Relaxed structures: Fm-3m Rh2P(100) on P42/mnm RuO2(110)

5 cells of Rh2P(100) on 4 of RuO2(110), with [031] along [1-12]; the film is strained by +2.8% and +1.2% in the plane and −0.5% along its normal. The learned potential PET-MAD placed the film on the substrate, for up to three pairs of terminations. DFT then relaxed up to 6 Å on each side of the interface, with the rest of the substrate held and the rest of the film rigid, and the same atoms of each slab alone.

The interface (64 O, 25 P, 50 Rh and 32 Ru atoms), relaxed in r2SCAN+rVV10:
171
Lattice="6.2205 6.3195 0 -6.2205 6.3195 0 0 0 38.4" pbc="T T F"
O -0.004 0.005 6.52
O -3.115 6.324 6.52
O -0.004 6.324 6.52
O 3.106 6.324 6.52
O -1.554 1.961 7.644
O 1.556 1.961 7.644
O -1.553 4.363 7.643
O 1.558 4.363 7.643
Ru -4.668 6.321 7.612
Ru -1.557 6.321 7.612
Ru 1.553 6.32 7.612
Ru 4.663 6.321 7.612
O -1.554 8.28 7.644
O 1.556 8.28 7.644
O -1.553 10.682 7.643
O 1.558 10.682 7.643
Ru -3.108 3.162 7.788
Ru 0.002 3.162 7.788
Ru 3.112 3.162 7.788
Ru 0.002 9.482 7.788
O 0.002 0.001 8.902
O -3.109 6.321 8.902
O 0.002 6.321 8.902
O 3.112 6.321 8.902
O -0.001 3.159 9.658
O 3.109 3.159 9.658
O -0.001 9.479 9.658
O 3.109 9.479 9.658
Ru 0.001 0.002 10.842
Ru -3.109 6.322 10.842
Ru 0.001 6.322 10.842
Ru 3.112 6.322 10.842
Ru -1.555 3.16 10.872
Ru 1.555 3.16 10.872
O -4.664 5.1 10.858
O -1.553 5.1 10.858
O 1.557 5.1 10.858
O 4.667 5.1 10.858
O -4.664 7.54 10.857
O -1.554 7.54 10.857
O 1.556 7.54 10.857
O 4.667 7.54 10.857
Ru -1.555 9.48 10.872
Ru 1.555 9.48 10.872
O -3.11 3.16 12.091
O 0 3.16 12.091
O 3.11 3.16 12.091
O 0 9.479 12.091
O 0 0 12.792
O -3.11 6.319 12.792
O 0 6.319 12.792
O 3.11 6.319 12.792
O -1.558 1.931 14.014
O 1.552 1.928 14.024
Ru -3.107 3.165 13.983
Ru -0.008 3.161 13.988
Ru 3.106 3.159 13.98
O -1.56 4.394 13.995
O 1.55 4.385 14.005
O -1.56 8.252 14.016
O 1.558 8.251 14.021
Ru 0 9.482 13.978
O -1.559 10.708 14
O 1.559 10.707 14
Ru -4.666 6.311 14.076
Ru -1.56 6.321 14.061
Ru 1.557 6.311 14.057
Ru 4.671 6.32 14.068
O -3.118 6.313 15.342
O 0.004 6.307 15.277
O 3.122 6.299 15.319
O 0.005 12.621 15.328
O -3.081 3.214 15.897
O -0.036 3.18 15.89
O 3.102 3.191 15.886
O -0.014 9.536 15.865
Ru -1.59 3.146 17.15
Ru 1.547 3.176 17.058
O -1.551 7.556 17.134
Ru -1.557 9.48 17.072
Ru 1.558 9.455 17.061
O 1.535 5.112 17.204
O 4.647 7.535 17.209
O 1.546 7.561 17.157
Ru -0.008 6.349 17.255
Ru 3.082 6.335 17.283
Ru 6.2 6.333 17.31
Ru -3.096 6.358 17.33
O -4.683 7.559 17.331
O -4.654 5.101 17.409
O -1.542 5.117 17.478
O 4.653 5.108 17.46
O 0.009 9.416 18.146
O 0.027 3.144 18.167
O 3.082 3.152 18.305
O 3.057 9.433 18.417
Rh -4.01 4.78 19.538
Rh -1.404 5.641 19.591
Rh 4.854 5.591 19.705
Rh 1.127 6.841 19.719
Rh -5.17 7.136 19.665
Rh 3.553 8.002 19.775
Rh -2.624 8.1 19.782
Rh 2.394 4.347 19.855
Rh -0.343 3.209 20.009
Rh -0.029 9.46 20.03
P -0.735 1.127 21.082
P 0.539 5.06 21.074
P -3.21 6.269 21.058
P 1.783 8.695 21.166
P -1.968 10.039 21.168
Rh -3.81 4.305 22.35
Rh -1.333 5.596 22.379
Rh 4.899 5.583 22.437
Rh -5.058 6.838 22.403
Rh -0.068 3.043 22.528
Rh 2.379 4.359 22.496
Rh 1.154 6.868 22.458
Rh -2.585 8.132 22.461
Rh 3.668 8.091 22.467
Rh -0.096 9.379 22.569
P 1.796 2.414 23.839
P -1.945 3.694 23.808
P 3.041 6.213 23.839
P -0.716 7.466 23.837
P 0.561 11.27 23.821
Rh -0.072 3.048 25.177
Rh -3.804 4.312 25.177
Rh 2.416 4.313 25.173
Rh -1.316 5.577 25.173
Rh 4.904 5.576 25.177
Rh -5.049 6.841 25.173
Rh 1.172 6.84 25.177
Rh -2.56 8.104 25.177
Rh 3.66 8.105 25.173
Rh -0.072 9.369 25.173
P -0.694 1.153 26.542
P 0.55 4.945 26.542
P -3.183 6.209 26.542
P 1.794 8.737 26.542
P -1.938 10 26.542
Rh -0.074 3.048 27.895
Rh -3.806 4.312 27.895
Rh 2.415 4.312 27.895
Rh -1.317 5.576 27.895
Rh 4.902 5.576 27.895
Rh -5.05 6.84 27.895
Rh 1.17 6.839 27.895
Rh -2.562 8.103 27.895
Rh 3.659 8.103 27.895
Rh -0.073 9.367 27.895
P 1.793 2.42 29.232
P -1.939 3.683 29.232
P 3.037 6.211 29.232
P -0.695 7.475 29.232
P 0.549 11.267 29.232
Rh -0.072 3.053 30.628
Rh -3.804 4.317 30.628
Rh 2.416 4.317 30.616
Rh -1.316 5.581 30.616
Rh 4.904 5.581 30.628
Rh -5.049 6.845 30.616
Rh 1.172 6.845 30.628
Rh -2.56 8.109 30.628
Rh 3.66 8.109 30.616
Rh -0.072 9.373 30.616
P -0.694 1.157 31.779
P 0.55 4.949 31.779
P -3.183 6.213 31.779
P 1.794 8.741 31.779
P -1.938 10.005 31.779

The strained slab of Fm-3m Rh2P(100) alone (25 P and 50 Rh atoms), relaxed in r2SCAN+rVV10:
75
Lattice="6.2205 6.3195 0 -6.2205 6.3195 0 0 0 25.6" pbc="T T F"
Rh -0.143 3 6.834
Rh -3.875 4.264 6.834
Rh 2.345 4.265 6.822
Rh -1.387 5.529 6.822
Rh 4.833 5.528 6.834
Rh -5.12 6.793 6.822
Rh 1.101 6.792 6.834
Rh -2.631 8.056 6.834
Rh 3.589 8.057 6.822
Rh -0.143 9.321 6.822
P -0.767 1.103 8.066
P 0.477 4.895 8.066
P -3.255 6.159 8.066
P 1.721 8.687 8.066
P -2.011 9.951 8.066
Rh -0.146 2.997 9.464
Rh -3.878 4.261 9.464
Rh 2.342 4.261 9.464
Rh -1.39 5.525 9.464
Rh 4.83 5.525 9.464
Rh -5.122 6.789 9.464
Rh 1.098 6.789 9.464
Rh -2.634 8.053 9.464
Rh 3.586 8.053 9.464
Rh -0.146 9.317 9.464
P 1.72 2.365 10.815
P -2.012 3.629 10.815
P 2.964 6.157 10.815
P -0.768 7.42 10.815
P 0.476 11.212 10.815
Rh -0.146 2.996 12.165
Rh -3.879 4.26 12.165
Rh 2.341 4.261 12.161
Rh -1.391 5.524 12.161
Rh 4.83 5.523 12.165
Rh -5.123 6.788 12.161
Rh 1.098 6.787 12.165
Rh -2.635 8.051 12.165
Rh 3.585 8.052 12.161
Rh -0.147 9.316 12.161
P -0.769 1.101 13.53
P 0.475 4.892 13.53
P -3.257 6.156 13.53
P 1.719 8.684 13.53
P -2.013 9.948 13.53
Rh -0.148 2.995 14.883
Rh -3.881 4.259 14.883
Rh 2.341 4.259 14.884
Rh -1.392 5.523 14.884
Rh 4.828 5.523 14.883
Rh -5.124 6.787 14.884
Rh 1.096 6.787 14.883
Rh -2.637 8.051 14.883
Rh 3.585 8.051 14.884
Rh -0.148 9.315 14.884
P 1.718 2.367 16.22
P -2.014 3.631 16.22
P 2.963 6.159 16.22
P -0.77 7.423 16.22
P 0.474 11.214 16.22
Rh -0.147 3 17.616
Rh -3.879 4.264 17.616
Rh 2.341 4.264 17.604
Rh -1.391 5.528 17.604
Rh 4.83 5.528 17.616
Rh -5.123 6.792 17.604
Rh 1.097 6.792 17.616
Rh -2.635 8.056 17.616
Rh 3.585 8.056 17.604
Rh -0.147 9.32 17.604
P -0.769 1.105 18.767
P 0.475 4.896 18.767
P -3.257 6.16 18.767
P 1.719 8.688 18.767
P -2.013 9.952 18.767

The interface (64 O, 25 P, 50 Rh and 32 Ru atoms), relaxed in r2SCAN+rVV10:
171
Lattice="6.2205 6.3195 0 -6.2205 6.3195 0 0 0 38.4" pbc="T T F"
O -0.004 0.005 6.513
O -3.115 6.324 6.513
O -0.004 6.324 6.513
O 3.106 6.324 6.513
O -1.554 1.961 7.637
O 1.556 1.961 7.637
O -1.553 4.363 7.636
O 1.558 4.363 7.636
Ru -4.668 6.321 7.605
Ru -1.557 6.321 7.605
Ru 1.553 6.32 7.605
Ru 4.663 6.321 7.605
O -1.554 8.28 7.637
O 1.556 8.28 7.637
O -1.553 10.682 7.636
O 1.558 10.682 7.636
Ru -3.108 3.162 7.782
Ru 0.002 3.162 7.782
Ru 3.112 3.162 7.782
Ru 0.002 9.482 7.782
O 0.002 0.001 8.895
O -3.109 6.321 8.895
O 0.002 6.321 8.895
O 3.112 6.321 8.895
O -0.001 3.159 9.651
O 3.109 3.159 9.651
O -0.001 9.479 9.651
O 3.109 9.479 9.651
Ru 0.001 0.002 10.835
Ru -3.109 6.322 10.835
Ru 0.001 6.322 10.835
Ru 3.112 6.322 10.835
O -4.664 7.54 10.85
O -1.554 7.54 10.85
O 1.556 7.54 10.85
O 4.667 7.54 10.85
Ru -1.555 3.16 10.865
Ru 1.555 3.16 10.865
O -4.664 5.1 10.851
O -1.553 5.1 10.851
O 1.557 5.1 10.851
O 4.667 5.1 10.851
Ru -1.555 9.48 10.865
Ru 1.555 9.48 10.865
O -3.11 3.16 12.084
O 0 3.16 12.084
O 3.11 3.16 12.084
O 0 9.479 12.084
O 0 0 12.785
O -3.11 6.319 12.785
O 0 6.319 12.785
O 3.11 6.319 12.785
O -1.558 1.93 14.019
O 1.553 1.931 14.011
Ru -3.11 3.159 14.015
Ru -0.006 3.156 14.003
Ru 3.11 3.159 13.98
O -1.555 4.384 14.021
O 1.55 4.382 14.01
Ru -4.663 6.32 14.039
Ru -1.56 6.322 14.023
Ru 1.56 6.316 14.022
Ru 4.663 6.318 14.039
O -1.55 8.257 14.011
O 1.555 8.255 14.021
Ru 0.006 9.482 14.003
O -1.553 10.707 14.011
O 1.558 10.708 14.019
O 0 6.319 15.224
O 0 0 15.267
O -3.096 6.304 15.27
O 3.097 6.335 15.269
O -0.01 3.111 15.922
O 3.11 3.161 15.882
O 0.01 9.529 15.921
O -3.11 3.16 15.957
Ru -1.524 3.117 17.134
Ru 1.612 3.115 17.105
O 1.508 5.055 17.134
Ru 0 6.321 17.093
O -1.508 7.587 17.132
Ru -1.612 9.526 17.105
Ru 1.525 9.524 17.133
Ru 0 0.001 17.171
O -4.637 5.117 17.243
O -1.509 5.06 17.226
O 4.628 5.127 17.181
Ru -3.065 6.326 17.194
Ru 3.066 6.315 17.192
O -4.627 7.514 17.18
O 4.638 7.524 17.241
O 1.509 7.581 17.225
O 3.11 3.16 18.281
O -3.11 3.16 18.431
O 0.141 2.861 18.485
O -0.141 9.779 18.485
P 0.447 2.073 19.846
P 1.951 5.712 19.844
P -1.954 6.927 19.842
P -0.448 10.566 19.846
P -3.111 3.16 19.991
Rh -0.001 0 20.818
Rh 3.795 5.019 20.975
Rh -0.001 6.32 20.958
Rh -3.797 7.62 20.975
Rh 1.25 3.849 21.066
Rh -2.502 5.093 21.062
Rh 2.501 7.547 21.061
Rh -1.251 8.79 21.065
Rh -1.29 2.546 21.163
Rh 1.289 10.093 21.163
P 3.11 3.16 22.415
P -4.372 5.741 22.426
P 4.37 6.897 22.426
P -0.613 4.46 22.467
P 0.611 8.179 22.467
Rh -0.001 0 23.722
Rh -1.241 2.526 23.838
Rh 1.244 3.792 23.802
Rh 3.735 5.046 23.763
Rh -2.499 5.062 23.793
Rh -0.001 6.319 23.768
Rh -3.736 7.592 23.763
Rh 2.497 7.576 23.793
Rh -1.246 8.847 23.802
Rh 1.239 10.112 23.838
P 0.621 1.896 25.145
P -3.111 3.16 25.145
P 1.866 5.687 25.145
P -1.867 6.951 25.145
P -0.623 10.743 25.145
Rh -0.001 0 26.51
Rh -1.244 2.527 26.514
Rh 1.243 3.792 26.51
Rh -2.489 5.056 26.51
Rh 3.732 5.055 26.514
Rh 0 6.319 26.514
Rh -3.732 7.582 26.514
Rh 2.487 7.583 26.51
Rh -1.245 8.847 26.51
Rh 1.244 10.11 26.514
P 3.11 3.162 27.875
P -0.622 4.426 27.875
P -4.354 5.689 27.875
P 4.354 6.953 27.875
P 0.622 8.217 27.875
Rh 0.001 0.001 29.216
Rh -1.244 2.529 29.217
Rh 1.245 3.793 29.216
Rh -2.487 5.057 29.216
Rh 3.733 5.056 29.217
Rh 0 6.32 29.217
Rh -3.732 7.584 29.217
Rh 2.489 7.585 29.216
Rh -1.243 8.849 29.216
Rh 1.244 10.112 29.217
P 0.627 1.903 30.635
P -3.106 3.167 30.635
P 1.871 5.695 30.635
P -1.862 6.959 30.635
P -0.618 10.75 30.635
Rh -1.236 2.536 31.842
Rh 1.253 3.797 31.828
Rh -2.479 5.061 31.828
Rh 3.74 5.064 31.842
Rh -6.212 6.325 31.828
Rh 0.008 6.328 31.842
Rh -3.724 7.592 31.842
Rh 2.497 7.589 31.828
Rh -1.235 8.853 31.828
Rh 1.252 10.12 31.842

The strained slab of Fm-3m Rh2P(100) alone (25 P and 50 Rh atoms), relaxed in r2SCAN+rVV10:
75
Lattice="6.2205 6.3195 0 -6.2205 6.3195 0 0 0 25.6" pbc="T T F"
P 0.62 1.895 6.833
P 1.864 5.686 6.832
P -1.868 6.95 6.832
P 3.109 9.478 6.832
P -0.624 10.742 6.833
Rh -1.246 2.527 7.972
Rh 1.242 3.791 7.956
Rh -2.49 5.054 7.956
Rh 3.73 5.054 7.972
Rh -0.002 6.318 7.972
Rh 6.219 6.318 7.956
Rh -3.734 7.582 7.972
Rh 2.486 7.582 7.956
Rh -1.246 8.846 7.956
Rh 1.242 10.11 7.972
P 3.109 3.159 9.381
P -0.623 4.422 9.381
P -4.356 5.686 9.381
P 4.353 6.95 9.381
P 0.621 8.214 9.381
Rh -1.245 2.526 10.71
Rh 1.243 3.79 10.707
Rh -2.489 5.054 10.707
Rh 3.732 5.054 10.71
Rh -0.001 6.318 10.71
Rh 6.22 6.318 10.707
Rh -3.733 7.582 10.71
Rh 2.487 7.582 10.707
Rh -1.245 8.846 10.707
Rh 1.243 10.11 10.71
P 0.622 1.895 12.071
P 1.866 5.686 12.071
P -1.867 6.95 12.071
P 3.11 9.478 12.071
P -0.622 10.742 12.071
Rh -1.244 2.526 13.44
Rh 1.244 3.791 13.436
Rh -2.489 5.055 13.436
Rh 3.732 5.054 13.44
Rh 0 6.318 13.44
Rh 6.22 6.319 13.436
Rh -3.732 7.582 13.44
Rh 2.488 7.583 13.436
Rh -1.245 8.847 13.436
Rh 1.244 10.109 13.44
P 3.11 3.161 14.801
P -0.622 4.425 14.801
P -4.354 5.689 14.801
P 4.354 6.952 14.801
P 0.622 8.216 14.801
Rh 0.001 0.001 16.142
Rh -1.244 2.528 16.143
Rh 1.245 3.792 16.142
Rh -2.487 5.056 16.142
Rh 3.733 5.056 16.143
Rh 0 6.319 16.143
Rh -3.732 7.583 16.143
Rh 2.489 7.584 16.142
Rh -1.243 8.848 16.142
Rh 1.244 10.111 16.143
P 0.627 1.902 17.561
P -3.106 3.166 17.561
P 1.871 5.694 17.561
P -1.861 6.958 17.561
P -0.617 10.749 17.561
Rh -1.236 2.535 18.768
Rh 1.253 3.797 18.754
Rh -2.479 5.061 18.754
Rh 3.741 5.063 18.768
Rh -6.212 6.324 18.754
Rh 0.008 6.327 18.768
Rh -3.724 7.591 18.768
Rh 2.497 7.588 18.754
Rh -1.235 8.852 18.754
Rh 1.252 10.119 18.768
